Relaxed structures from a DFT study of Zr on Si's site at the single Shockley stacking fault (4,2) on (0001) in SiC (P63mc)

They can include metastable forms and reference structures, such as a clean host or a free molecule. Learned potentials proposed many of the starting structures, and made any amorphous part.

A guest at one site (C144Si143Zr), relaxed in r2SCAN:
288
Lattice="9.2357 -5.3322 0 0 10.6644 0 -1.5393 -0.8887 30.214" pbc="T T T"
Si 4.618 -2.667 0.007
Si 7.696 -2.666 0.006
Si 0.001 0 0.006
Si 3.079 0 0.006
Si 6.157 0 0.007
Si 1.54 2.665 0.006
Si 4.619 2.666 0.006
Si 7.697 2.666 0.007
Si 0 5.331 0.007
Si 3.079 5.331 0.007
Si 6.158 5.332 0.007
Si 1.54 7.997 0.006
C 4.618 -2.666 1.899
C 7.697 -2.666 1.899
C 0 0 1.898
C 3.079 0 1.898
C 6.157 0 1.899
C 1.54 2.666 1.898
C 4.618 2.666 1.899
C 7.697 2.666 1.899
C 0 5.332 1.899
C 3.079 5.332 1.899
C 6.158 5.332 1.899
C 1.54 7.998 1.899
Si 6.158 -3.555 2.522
Si 1.54 -0.889 2.522
Si 4.618 -0.889 2.522
Si 7.697 -0.889 2.522
Si 0 1.777 2.522
Si 3.079 1.777 2.522
Si 6.158 1.777 2.522
Si 1.54 4.443 2.522
Si 4.618 4.443 2.522
Si 7.697 4.444 2.522
Si 0.001 7.109 2.522
Si 3.079 7.109 2.522
C 6.158 -3.555 4.409
C 1.54 -0.889 4.409
C 4.618 -0.888 4.409
C 7.697 -0.889 4.409
C 0 1.778 4.409
C 3.079 1.778 4.409
C 6.158 1.778 4.409
C 1.54 4.444 4.409
C 4.618 4.444 4.409
C 7.697 4.444 4.409
C 0.001 7.11 4.409
C 3.079 7.11 4.409
Si 7.697 -4.443 5.035
Si 3.079 -1.777 5.035
Si 6.158 -1.777 5.035
Si 1.54 0.889 5.034
Si 4.618 0.889 5.035
Si 7.697 0.889 5.035
Si 0 3.555 5.035
Si 3.079 3.555 5.035
Si 6.158 3.555 5.035
Si 1.54 6.221 5.035
Si 4.618 6.221 5.035
Si 0.001 8.887 5.035
C 7.697 -4.443 6.921
C 3.079 -1.777 6.921
C 6.157 -1.777 6.922
C 1.54 0.889 6.921
C 4.618 0.889 6.922
C 7.697 0.889 6.922
C 0 3.555 6.921
C 3.079 3.555 6.922
C 6.158 3.555 6.921
C 1.54 6.221 6.922
C 4.618 6.221 6.922
C 0 8.887 6.921
Si 4.618 -2.666 7.552
Si 7.697 -2.666 7.552
Si 0 0 7.552
Si 3.079 0 7.552
Si 6.158 0 7.551
Si 1.54 2.666 7.552
Si 4.619 2.667 7.552
Si 7.697 2.667 7.552
Si 0 5.332 7.552
Si 3.079 5.332 7.551
Si 6.158 5.333 7.552
Si 1.54 7.999 7.552
C 4.618 -2.665 9.444
C 7.697 -2.666 9.444
C 0 0 9.445
C 3.078 0 9.444
C 6.158 0 9.443
C 1.54 2.666 9.444
C 4.619 2.667 9.444
C 7.697 2.667 9.444
C 0 5.332 9.444
C 3.079 5.332 9.443
C 6.158 5.333 9.444
C 1.539 7.999 9.444
Si 7.697 -4.443 10.069
Si 3.078 -1.777 10.069
Si 6.158 -1.777 10.066
Si 1.539 0.889 10.069
Si 4.618 0.889 10.067
Si 7.697 0.889 10.067
Si 0 3.554 10.069
Si 3.079 3.555 10.067
Si 6.159 3.556 10.068
Si 1.54 6.221 10.066
Si 4.618 6.221 10.067
Si 0 8.888 10.069
C 7.697 -4.444 11.957
C 3.077 -1.777 11.956
C 6.158 -1.778 11.952
C 1.539 0.888 11.957
C 4.618 0.888 11.952
C 7.697 0.889 11.952
C 0.001 3.553 11.956
C 3.078 3.555 11.952
C 6.159 3.556 11.956
C 1.54 6.222 11.952
C 4.619 6.22 11.952
C 0 8.887 11.957
Si 6.157 -3.555 12.58
Si 1.538 -0.888 12.586
Si 4.62 -0.89 12.578
Si 7.697 -0.887 12.578
Si 0 1.775 12.586
Si 3.08 1.778 12.58
Si 6.156 1.777 12.578
Si 1.54 4.445 12.578
Si 4.617 4.443 12.578
Si 7.699 4.445 12.586
Si 0 7.109 12.58
Si 3.08 7.109 12.578
C 6.158 -3.555 14.467
C 1.538 -0.888 14.478
C 4.622 -0.892 14.463
C 7.697 -0.885 14.463
C 0.001 1.775 14.478
C 3.079 1.777 14.467
C 6.154 1.775 14.463
C 1.539 4.447 14.463
C 4.615 4.441 14.463
C 7.699 4.444 14.478
C 0.001 7.109 14.467
C 3.083 7.108 14.463
Si 4.62 -2.667 15.094
Si 7.695 -2.659 15.088
Si 0.001 -0.001 15.119
Si 3.086 -0.003 15.088
Si 6.158 -0.001 15.092
Si 1.541 2.673 15.088
Si 4.617 2.665 15.094
Si 7.691 2.66 15.088
Si 0.001 5.333 15.094
Si 3.079 5.332 15.092
Si 6.15 5.329 15.088
Si 1.545 7.993 15.088
C 4.619 -2.667 16.984
C 7.693 -2.65 16.968
C 0.001 -0.001 17.043
C 3.096 -0.006 16.968
C 6.158 -0.001 16.978
C 1.544 2.682 16.968
C 4.618 2.665 16.984
C 7.685 2.653 16.968
C 0.001 5.332 16.984
C 3.079 5.331 16.978
C 6.141 5.326 16.968
C 1.552 7.986 16.968
Si 7.648 -4.416 17.594
Si 3.079 -1.779 17.612
Si 6.152 -1.771 17.618
Si 1.589 0.916 17.594
Si 4.628 0.889 17.618
Si 7.693 0.879 17.618
Si 0.001 3.554 17.612
Si 3.085 3.561 17.618
Si 6.158 3.554 17.612
Si 1.544 6.211 17.618
Si 4.609 6.221 17.618
Si 0.001 8.829 17.594
C 7.495 -4.328 19.435
C 1.742 1.004 19.435
C 0.001 8.652 19.435
C 3.071 -1.774 19.51
C 6.131 -1.75 19.514
C 7.686 0.849 19.514
C 4.657 0.896 19.514
C 0.001 3.544 19.51
C 3.106 3.582 19.514
C 6.166 3.558 19.51
C 1.551 6.182 19.514
C 4.58 6.229 19.514
Si 4.611 -2.663 20.14
Si 7.661 -2.629 20.136
Zr 0.001 -0.001 20.07
Si 3.13 0.011 20.136
Si 6.158 -0.001 20.148
Si 7.682 2.614 20.136
Si 1.576 2.703 20.136
Si 4.626 2.669 20.14
Si 0.001 5.322 20.14
Si 3.079 5.331 20.148
Si 6.107 5.343 20.136
Si 1.555 7.946 20.136
C 4.617 -2.667 22.031
C 7.695 -2.666 22.031
C 3.081 -0.001 22.031
C 6.158 -0.002 22.036
C 1.541 2.666 22.031
C 4.62 2.665 22.031
C 7.696 2.662 22.031
C 0 5.329 22.031
C 3.079 5.331 22.036
C 6.155 5.331 22.031
C 1.541 7.994 22.031
C 0 -0.002 22.206
Si 6.157 -3.556 22.666
Si 1.551 -0.897 22.697
Si 4.62 -0.891 22.668
Si 7.696 -0.889 22.668
Si 0 1.788 22.697
Si 3.08 1.776 22.666
Si 6.156 1.774 22.668
Si 1.541 4.444 22.668
Si 4.616 4.442 22.668
Si 7.686 4.436 22.697
Si 0 7.107 22.666
Si 3.08 7.106 22.668
C 6.159 -3.557 24.562
C 1.555 -0.899 24.585
C 4.62 -0.891 24.562
C 7.697 -0.888 24.562
C 0 1.793 24.585
C 3.077 1.775 24.562
C 6.156 1.775 24.562
C 1.54 4.444 24.562
C 4.616 4.441 24.562
C 7.682 4.433 24.585
C 0 7.11 24.562
C 3.081 7.107 24.562
Si 4.619 -2.668 25.187
Si 7.695 -2.662 25.196
Si 0 -0.001 25.183
Si 3.085 -0.002 25.196
Si 6.157 -0.001 25.187
Si 1.542 2.67 25.196
Si 4.617 2.664 25.187
Si 7.693 2.66 25.196
Si 0 5.332 25.187
Si 3.079 5.331 25.187
Si 6.152 5.33 25.196
Si 1.543 7.992 25.196
C 4.618 -2.667 27.076
C 7.694 -2.666 27.081
C 0 -0.001 27.075
C 3.082 0.001 27.081
C 6.158 -0.001 27.076
C 1.543 2.667 27.081
C 4.619 2.665 27.076
C 7.697 2.662 27.081
C 0 5.33 27.076
C 3.079 5.331 27.076
C 6.155 5.333 27.081
C 1.54 7.994 27.081
Si 7.697 -4.445 27.703
Si 3.079 -1.778 27.703
Si 6.156 -1.778 27.704
Si 1.54 0.888 27.703
Si 4.62 0.889 27.704
Si 7.697 0.886 27.704
Si 0 3.554 27.703
Si 3.081 3.554 27.704
Si 6.158 3.554 27.703
Si 1.54 6.218 27.704
Si 4.617 6.221 27.704
Si 0 8.886 27.703
C 7.697 -4.444 29.59
C 3.079 -1.778 29.59
C 6.157 -1.778 29.591
C 1.54 0.888 29.59
C 4.619 0.889 29.591
C 7.697 0.887 29.591
C 0 3.554 29.59
C 3.08 3.555 29.591
C 6.158 3.554 29.59
C 1.54 6.219 29.591
C 4.617 6.221 29.591
C 0 8.886 29.59

A guest at one site (C144Si143Zr), relaxed in r2SCAN:
288
Lattice="9.2357 -5.3322 0 0 10.6644 0 -1.5393 -0.8887 30.214" pbc="T T T"
C 3.079 -0.234 1.813
C 1.337 2.783 1.813
C 4.821 2.783 1.813
C 4.629 -2.704 1.892
C 7.658 -2.657 1.892
C 0.008 0.004 1.887
C 6.149 0.004 1.887
C 7.735 2.675 1.892
C 3.079 5.323 1.887
C -0.027 5.361 1.892
C 6.184 5.361 1.892
C 1.528 7.96 1.892
Zr 3.079 1.777 2.446
Si 6.157 -3.555 2.526
Si 1.524 -0.939 2.514
Si 4.633 -0.939 2.514
Si 7.689 -0.885 2.517
Si -0.051 1.789 2.514
Si 6.208 1.789 2.514
Si 7.704 4.448 2.517
Si 1.504 4.482 2.514
Si 4.654 4.482 2.514
Si 0 7.109 2.526
Si 3.079 7.101 2.517
C 6.157 -3.555 4.416
C 1.538 -0.891 4.409
C 4.619 -0.891 4.409
C 7.695 -0.888 4.409
C -0.002 1.777 4.409
C 6.16 1.777 4.409
C 1.538 4.446 4.409
C 4.619 4.446 4.409
C 7.698 4.444 4.409
C 0 7.109 4.416
C 3.079 7.108 4.409
C 3.079 1.777 4.583
Si 7.695 -4.445 5.042
Si 3.079 -1.779 5.038
Si 6.159 -1.778 5.042
Si 7.698 0.887 5.042
Si -0.001 3.555 5.038
Si 6.158 3.555 5.038
Si 1.54 6.223 5.042
Si 4.618 6.223 5.042
Si -0.002 8.886 5.042
Si 1.53 0.883 5.07
Si 4.628 0.883 5.07
Si 3.079 3.566 5.07
C 7.695 -4.446 6.931
C 3.079 -1.777 6.927
C 6.16 -1.778 6.931
C 7.698 0.887 6.931
C 0.001 3.554 6.927
C 6.156 3.554 6.927
C 1.54 6.223 6.931
C 4.617 6.223 6.931
C -0.002 8.887 6.931
C 1.525 0.88 6.953
C 4.633 0.88 6.953
C 3.079 3.572 6.953
Si 4.619 -2.664 7.561
Si 7.697 -2.668 7.561
Si -0.008 -0.005 7.574
Si 3.079 -0.001 7.567
Si 6.165 -0.005 7.574
Si 1.538 2.666 7.567
Si 4.619 2.666 7.567
Si 7.695 2.664 7.561
Si 0.002 5.332 7.561
Si 3.079 5.341 7.574
Si 6.155 5.332 7.561
Si 1.538 8 7.561
C 4.618 -2.665 9.455
C 7.697 -2.668 9.455
C -0.005 -0.003 9.463
C 3.078 -0.001 9.459
C 6.162 -0.003 9.463
C 1.539 2.666 9.459
C 4.618 2.666 9.459
C 7.695 2.665 9.455
C 0.001 5.332 9.455
C 3.078 5.338 9.463
C 6.155 5.332 9.455
C 1.538 8 9.455
Si 7.694 -4.444 10.082
Si 3.078 -1.778 10.081
Si 6.159 -1.779 10.082
Si 1.538 0.888 10.081
Si 4.619 0.888 10.081
Si 7.698 0.888 10.082
Si 0 3.555 10.081
Si 3.078 3.556 10.081
Si 6.157 3.555 10.081
Si 1.539 6.223 10.082
Si 4.618 6.223 10.082
Si -0.002 8.885 10.082
C 7.695 -4.443 11.969
C 3.078 -1.778 11.968
C 6.157 -1.779 11.969
C 1.539 0.888 11.968
C 4.618 0.888 11.968
C 7.697 0.889 11.969
C -0.001 3.555 11.968
C 3.078 3.555 11.968
C 6.157 3.555 11.968
C 1.538 6.222 11.969
C 4.618 6.222 11.969
C 0 8.886 11.969
Si 6.157 -3.555 12.596
Si 1.539 -0.889 12.594
Si 4.618 -0.889 12.594
Si 7.696 -0.889 12.594
Si -0.001 1.777 12.594
Si 3.078 1.777 12.594
Si 6.157 1.777 12.594
Si 1.539 4.444 12.594
Si 4.618 4.444 12.594
Si 7.696 4.443 12.594
Si 0 7.109 12.596
Si 3.078 7.11 12.594
C 6.157 -3.555 14.483
C 1.539 -0.889 14.481
C 4.618 -0.889 14.481
C 7.696 -0.889 14.482
C 0 1.777 14.481
C 3.078 1.777 14.481
C 6.157 1.777 14.481
C 1.539 4.443 14.481
C 4.618 4.443 14.481
C 7.696 4.443 14.482
C 0 7.109 14.483
C 3.078 7.109 14.482
Si 4.617 -2.666 15.107
Si 7.696 -2.666 15.107
Si 0 0 15.106
Si 3.078 0 15.106
Si 6.157 0 15.107
Si 1.539 2.666 15.106
Si 4.618 2.666 15.106
Si 7.696 2.666 15.107
Si 0 5.332 15.107
Si 3.078 5.332 15.107
Si 6.157 5.332 15.107
Si 1.539 7.998 15.107
C 4.618 -2.666 16.994
C 7.696 -2.666 16.994
C 0 0 16.993
C 3.078 0 16.993
C 6.157 0 16.993
C 1.539 2.666 16.993
C 4.617 2.666 16.993
C 7.696 2.666 16.994
C 0 5.332 16.994
C 3.078 5.332 16.993
C 6.157 5.332 16.994
C 1.539 7.998 16.994
Si 7.696 -4.444 17.624
Si 3.078 -1.777 17.624
Si 6.157 -1.778 17.624
Si 1.539 0.889 17.624
Si 4.617 0.888 17.623
Si 7.696 0.888 17.624
Si 0 3.555 17.624
Si 3.078 3.555 17.623
Si 6.157 3.554 17.624
Si 1.539 6.221 17.624
Si 4.618 6.221 17.624
Si 0 8.887 17.624
C 7.696 -4.444 19.516
C 3.078 -1.777 19.516
C 6.157 -1.778 19.516
C 1.539 0.888 19.516
C 4.617 0.888 19.516
C 7.696 0.888 19.516
C 0 3.554 19.516
C 3.078 3.554 19.516
C 6.157 3.554 19.516
C 1.539 6.221 19.516
C 4.618 6.221 19.516
C 0 8.887 19.516
Si 4.618 -2.666 20.139
Si 7.697 -2.667 20.139
Si 0 0 20.14
Si 3.078 0 20.14
Si 6.157 0 20.139
Si 1.539 2.666 20.14
Si 4.617 2.666 20.139
Si 7.696 2.666 20.139
Si 0 5.332 20.139
Si 3.078 5.332 20.139
Si 6.157 5.332 20.139
Si 1.539 7.999 20.139
C 4.618 -2.666 22.025
C 7.697 -2.667 22.025
C 0 0 22.026
C 3.078 0 22.026
C 6.157 -0.001 22.025
C 1.539 2.665 22.026
C 4.617 2.665 22.025
C 7.696 2.666 22.025
C 0 5.332 22.025
C 3.078 5.332 22.025
C 6.157 5.332 22.025
C 1.539 7.999 22.025
Si 6.157 -3.555 22.655
Si 1.539 -0.889 22.657
Si 4.617 -0.889 22.657
Si 7.697 -0.889 22.655
Si 0 1.777 22.657
Si 3.078 1.777 22.658
Si 6.157 1.777 22.655
Si 1.539 4.442 22.657
Si 4.617 4.443 22.655
Si 7.697 4.444 22.657
Si 0 7.11 22.655
Si 3.078 7.11 22.655
C 6.158 -3.556 24.546
C 7.697 -0.889 24.546
C 6.156 1.777 24.546
C 4.617 4.443 24.546
C 0 7.11 24.546
C 3.079 7.11 24.546
C 1.539 -0.888 24.551
C 4.616 -0.888 24.55
C 0 1.777 24.551
C 3.078 1.777 24.551
C 1.539 4.441 24.55
C 7.698 4.444 24.55
Si 4.619 -2.667 25.17
Si 7.696 -2.666 25.171
Si 0.002 0.001 25.177
Si 3.076 0.001 25.177
Si 6.158 -0.001 25.17
Si 1.539 2.663 25.177
Si 4.618 2.666 25.171
Si 7.695 2.665 25.17
Si 0 5.333 25.17
Si 3.078 5.333 25.17
Si 6.156 5.331 25.17
Si 1.539 7.997 25.171
C 4.622 -2.668 27.054
C 7.696 -2.666 27.058
C 0.002 0.001 27.069
C 3.077 0.001 27.069
C 6.16 -0.003 27.054
C 1.539 2.664 27.069
C 4.618 2.666 27.058
C 7.693 2.664 27.054
C 0.001 5.336 27.054
C 3.078 5.336 27.054
C 6.154 5.329 27.054
C 1.539 7.998 27.058
Si 7.689 -4.446 27.68
Si 3.084 -1.783 27.68
Si 6.158 -1.778 27.686
Si 1.539 0.888 27.711
Si 4.625 0.886 27.68
Si 7.696 0.888 27.683
Si -0.002 3.562 27.68
Si 3.08 3.562 27.68
Si 6.156 3.554 27.686
Si 1.539 6.222 27.686
Si 4.618 6.221 27.683
Si -0.006 8.882 27.68
C 7.68 -4.449 29.559
C 3.091 -1.79 29.559
C 6.158 -1.778 29.576
C 1.539 0.888 29.635
C 4.635 0.884 29.559
C 7.697 0.888 29.57
C -0.004 3.571 29.559
C 3.083 3.571 29.559
C 6.157 3.554 29.576
C 1.539 6.221 29.576
C 4.618 6.221 29.57
C -0.012 8.875 29.559
Si 6.148 -3.554 30.209
Si -1.539 -0.889 30.203
Si 1.539 -0.946 30.185
Si 4.618 -0.889 30.203
Si 7.691 -0.881 30.209
Si -0.049 1.806 30.185
Si 3.128 1.806 30.185
Si 6.167 1.778 30.209
Si 1.539 4.443 30.203
Si 4.624 4.451 30.209
Si -0.004 7.101 30.209
Si 3.082 7.101 30.209

A guest at one site (C144Si143Zr), relaxed in r2SCAN:
288
Lattice="9.2357 -5.3322 0 0 10.6644 0 -1.5393 -0.8887 30.214" pbc="T T T"
Si 4.627 -2.671 -0.001
Zr 0 0 0.002
Si 6.158 0 0
Si 4.609 2.661 -0.001
Si 0 5.343 -0.001
Si 3.079 5.333 0
C 4.62 -2.667 1.896
C 7.7 -2.662 1.897
C 3.08 -0.004 1.897
C 6.157 0.001 1.898
C 1.537 2.67 1.897
C 4.616 2.666 1.896
C 7.692 2.668 1.897
C 0 5.335 1.896
C 3.079 5.333 1.898
C 6.156 5.328 1.897
C 1.544 8 1.897
C 0 0.001 2.106
Si 6.159 -3.555 2.521
Si 4.621 -0.891 2.526
Si 7.697 -0.884 2.526
Si 3.077 1.777 2.521
Si 6.154 1.777 2.526
Si 1.539 4.448 2.526
Si 4.615 4.441 2.526
Si 0 7.112 2.521
Si 3.083 7.109 2.526
Si 1.558 -0.899 2.572
Si 0 1.799 2.572
Si 7.679 4.434 2.572
C 6.16 -3.555 4.412
C 1.556 -0.898 4.45
C 4.62 -0.891 4.416
C 7.698 -0.885 4.416
C 0 1.797 4.45
C 3.077 1.777 4.412
C 6.154 1.777 4.416
C 1.538 4.448 4.416
C 4.616 4.441 4.416
C 7.68 4.435 4.45
C 0 7.113 4.412
C 3.082 7.11 4.416
Si 6.16 -1.777 5.042
Si 4.616 0.887 5.042
Si 7.696 0.892 5.042
Si 3.076 3.555 5.042
Si 1.54 6.224 5.042
Si 4.62 6.219 5.042
Si 7.695 -4.442 5.053
Si 3.089 -1.783 5.058
Si 1.541 0.89 5.053
Si 6.147 3.549 5.058
Si 0 3.567 5.058
Si 0 8.886 5.054
C 7.695 -4.442 6.938
C 3.085 -1.78 6.941
C 6.159 -1.777 6.93
C 1.541 0.89 6.938
C 4.617 0.888 6.93
C 7.696 0.891 6.93
C 0 3.563 6.941
C 3.077 3.555 6.93
C 6.151 3.552 6.941
C 1.54 6.223 6.93
C 4.619 6.221 6.93
C 0 8.886 6.938
Si 4.622 -2.668 7.566
Si 7.697 -2.664 7.566
Si 0 0.001 7.566
Si 3.08 -0.001 7.566
Si 6.157 0.001 7.561
Si 1.539 2.669 7.566
Si 4.614 2.664 7.566
Si 7.695 2.666 7.566
Si 0 5.338 7.566
Si 3.079 5.333 7.561
Si 6.156 5.331 7.566
Si 1.541 7.999 7.566
C 4.62 -2.667 9.457
C 7.697 -2.665 9.457
C 0 0.001 9.457
C 3.079 0 9.457
C 6.157 0.001 9.454
C 1.539 2.667 9.457
C 4.616 2.665 9.457
C 7.696 2.667 9.457
C 0 5.335 9.457
C 3.079 5.333 9.454
C 6.157 5.332 9.457
C 1.54 7.999 9.457
Si 7.696 -4.443 10.08
Si 3.08 -1.777 10.08
Si 6.158 -1.777 10.08
Si 1.54 0.889 10.08
Si 4.618 0.889 10.08
Si 7.696 0.89 10.08
Si 0 3.557 10.08
Si 3.078 3.556 10.08
Si 6.156 3.555 10.08
Si 1.54 6.222 10.08
Si 4.618 6.221 10.08
Si 0 8.887 10.08
C 7.697 -4.443 11.966
C 3.079 -1.777 11.966
C 6.158 -1.776 11.966
C 1.54 0.889 11.966
C 4.618 0.889 11.966
C 7.696 0.889 11.966
C 0 3.556 11.966
C 3.079 3.556 11.966
C 6.157 3.555 11.966
C 1.54 6.221 11.966
C 4.618 6.221 11.966
C 0 8.888 11.966
Si 6.157 -3.554 12.592
Si 1.54 -0.888 12.592
Si 4.618 -0.888 12.592
Si 7.697 -0.888 12.592
Si 0 1.778 12.592
Si 3.079 1.778 12.592
Si 6.157 1.778 12.592
Si 1.54 4.444 12.592
Si 4.618 4.444 12.592
Si 7.697 4.444 12.592
Si 0 7.11 12.592
Si 3.079 7.11 12.592
C 6.157 -3.554 14.478
C 1.54 -0.888 14.478
C 4.618 -0.888 14.479
C 7.697 -0.888 14.479
C 0 1.778 14.478
C 3.079 1.778 14.478
C 6.157 1.778 14.479
C 1.54 4.444 14.479
C 4.618 4.444 14.479
C 7.697 4.444 14.479
C 0 7.11 14.478
C 3.079 7.11 14.479
Si 4.618 -2.666 15.104
Si 7.697 -2.666 15.103
Si 0 0 15.103
Si 3.079 0.001 15.104
Si 6.157 0.001 15.104
Si 1.54 2.667 15.104
Si 4.618 2.667 15.104
Si 7.697 2.667 15.104
Si 0 5.333 15.104
Si 3.079 5.333 15.104
Si 6.157 5.333 15.104
Si 1.54 7.999 15.103
C 4.618 -2.666 16.99
C 7.697 -2.666 16.989
C 0 0 16.99
C 3.079 0 16.99
C 6.158 0.001 16.99
C 1.54 2.666 16.99
C 4.618 2.667 16.99
C 7.697 2.667 16.99
C 0 5.333 16.99
C 3.079 5.333 16.99
C 6.158 5.333 16.99
C 1.54 7.999 16.989
Si 7.697 -4.443 17.62
Si 3.079 -1.777 17.62
Si 6.158 -1.777 17.62
Si 1.54 0.889 17.62
Si 4.618 0.889 17.62
Si 7.697 0.889 17.62
Si 0 3.555 17.62
Si 3.079 3.555 17.62
Si 6.157 3.555 17.62
Si 1.54 6.221 17.62
Si 4.618 6.221 17.62
Si 0.001 8.887 17.62
C 7.697 -4.443 19.512
C 3.079 -1.777 19.511
C 6.158 -1.777 19.511
C 1.54 0.889 19.512
C 4.618 0.889 19.511
C 7.697 0.889 19.512
C 0 3.555 19.511
C 3.079 3.555 19.511
C 6.158 3.555 19.512
C 1.54 6.221 19.511
C 4.618 6.221 19.512
C 0.001 8.887 19.512
Si 4.619 -2.665 20.134
Si 7.697 -2.665 20.135
Si 0 0 20.135
Si 3.079 0 20.134
Si 6.157 0.001 20.134
Si 1.539 2.667 20.134
Si 4.618 2.666 20.135
Si 7.697 2.667 20.135
Si 0.001 5.333 20.134
Si 3.079 5.332 20.134
Si 6.158 5.332 20.135
Si 1.54 7.998 20.135
C 4.62 -2.665 22.019
C 7.697 -2.664 22.021
C 0 0 22.021
C 3.079 -0.001 22.019
C 6.157 0.001 22.019
C 1.539 2.667 22.019
C 4.617 2.666 22.021
C 7.697 2.667 22.021
C 0.002 5.333 22.019
C 3.079 5.331 22.019
C 6.158 5.332 22.021
C 1.541 7.998 22.021
Si 7.697 -0.884 22.649
Si 3.076 1.776 22.649
Si 3.083 7.108 22.649
Si 6.158 -3.554 22.651
Si 1.54 -0.889 22.651
Si 4.618 -0.888 22.653
Si 0.001 1.778 22.651
Si 6.158 1.778 22.651
Si 1.54 4.444 22.653
Si 4.618 4.444 22.651
Si 7.697 4.444 22.652
Si 0.001 7.11 22.651
C 6.16 -3.554 24.543
C 1.54 -0.89 24.543
C 4.618 -0.888 24.547
C 7.697 -0.879 24.538
C -0.001 1.778 24.543
C 3.071 1.773 24.537
C 6.156 1.779 24.543
C 1.54 4.444 24.547
C 4.619 4.442 24.543
C 7.697 4.444 24.545
C 0.002 7.111 24.543
C 3.087 7.105 24.537
Si 4.622 -2.667 25.17
Si 7.697 -2.653 25.155
Si 0.001 0 25.168
Si 3.076 -0.002 25.17
Si 6.157 0.004 25.17
Si 1.537 2.665 25.17
Si 4.608 2.66 25.155
Si 7.697 2.666 25.168
Si 0.001 5.336 25.17
Si 3.082 5.33 25.17
Si 6.158 5.333 25.168
Si 1.551 7.992 25.155
C 7.697 -2.639 27.03
C 4.595 2.653 27.03
C 1.563 7.985 27.03
C 4.626 -2.668 27.06
C -0.001 -0.001 27.06
C 3.074 -0.005 27.06
C 6.156 0.008 27.06
C 1.533 2.664 27.06
C 7.697 2.668 27.06
C 0.002 5.34 27.06
C 3.085 5.327 27.06
C 6.159 5.332 27.06
Si 7.697 -4.406 27.656
Si 3.088 -1.783 27.685
Si 6.159 -1.767 27.685
Si 1.536 0.887 27.691
Si 4.609 0.885 27.685
Si 7.697 0.893 27.691
Si 3.071 3.549 27.685
Si 6.125 3.536 27.656
Si 0 3.565 27.685
Si 1.549 6.217 27.685
Si 4.622 6.219 27.691
Si 0.033 8.869 27.656
C 7.697 -4.237 29.506
C 5.979 3.452 29.506
C 0.179 8.784 29.506
C 3.113 -1.788 29.578
C 6.15 -1.742 29.578
C 1.531 0.884 29.583
C 4.592 0.865 29.578
C 7.697 0.899 29.583
C 3.045 3.544 29.578
C 0.008 3.59 29.578
C 1.567 6.197 29.578
C 4.627 6.217 29.583
Si 6.15 -3.507 30.207
Si 1.585 -0.905 30.207
Si 6.12 1.747 30.207
Si 0.009 1.826 30.207
Si 4.573 4.427 30.207
Si 0.038 7.079 30.207
